Computed properties of FrAg2CuS2 (C2/m)

This crystal was built from FrAg2CuSe2 (C2/m; itself a constructed crystal) by replacing Se by S.

We optimised the atoms and lattice with plane-wave HSE06 in VASP, keeping the symmetry. We then ran the hybrid DD-RSH-CAM (VASP) on the result. For comparison we relaxed it with r2SCAN (VASP) and the machine-learned potential PET-MAD-S 1.6.

Computing times, on virtual CPUs of a shared Intel Xeon server
Method | k-points | One run
HSE06 (VASP) | 2×2×2 | 6.3 min on 1 CPU
r2SCAN (VASP) | 5×5×4 | 5.3 min on 4 CPUs
DD-RSH-CAM (VASP) | 3×3×2 | 2.5 min on 4 CPUs
PET-MAD-S 1.6 | n/a | under 1 s on 1 CPU
One run is the wall time to compute the 6-atom cell from scratch, at fixed geometry with those k-points, plus any analysis of its bands, orbitals and charges, which differs between methods. One run of DD-RSH-CAM (VASP) leaves out the run for its permittivity. Semilocal runs correct the energies, forces and stresses of HSE06 (VASP) for a coarse k-mesh, and a single run's time leaves them out.

The DD-RSH-CAM k-mesh misses a band edge, which was reached by a step of 0.08 eV along the r2SCAN bands. The formation energy's elemental references include the S8 molecule. DD-RSH-CAM is a range-separated dielectric-dependent hybrid on PBE, with full exact exchange at short range and a share 1/ε∞ at long range. Its range is here the published mean, and isn't fitted. By the cell's electronic permittivity in PBEsol, 1/ε∞ is 22.8%. The HSE06 k-mesh is coarse, which can put its gap about 0.1 eV off.

Property | HSE06 | r2SCAN | PET-MAD-S 1.6 | DD-RSH-CAM
Band gap (eV) | 2.98 | 2.05 | n/a | 3.93
Formation energy (eV/atom) | −0.575 | −0.559 | −0.532 | n/a
Volume per atom (Å³) | 33.18 | 31.06 | 31.09 | n/a
Bulk modulus (GPa) | 13 | 12 | 12 | n/a
Harmonic-mean electron mass (m_e) | n/a | 0.486 | n/a | n/a
Harmonic-mean hole mass (m_e) | n/a | 0.69 | n/a | n/a

In HSE06 the gap is indirect; the valence edge is mainly Cu d, S p and Ag d; the conduction edge is mainly Ag p. GAM in the program VASP disagrees on the harmonic-mean hole mass, giving 0.92 m_e.

At 0 K, PBEsol in the program VASP finds no imaginary vibration at the zone centre.

The crystal is monoclinic, C2/m (No. 12), with a = 9.847 Å, b = 6.012 Å, c = 6.728 Å, β = 91.7°. Its sites are Cu 2d (0, 1/2, 1/2); S 4i (0.345, 0, 0.266); Ag 4f (1/4, 1/4, 1/2); Fr 2a (0, 0, 0).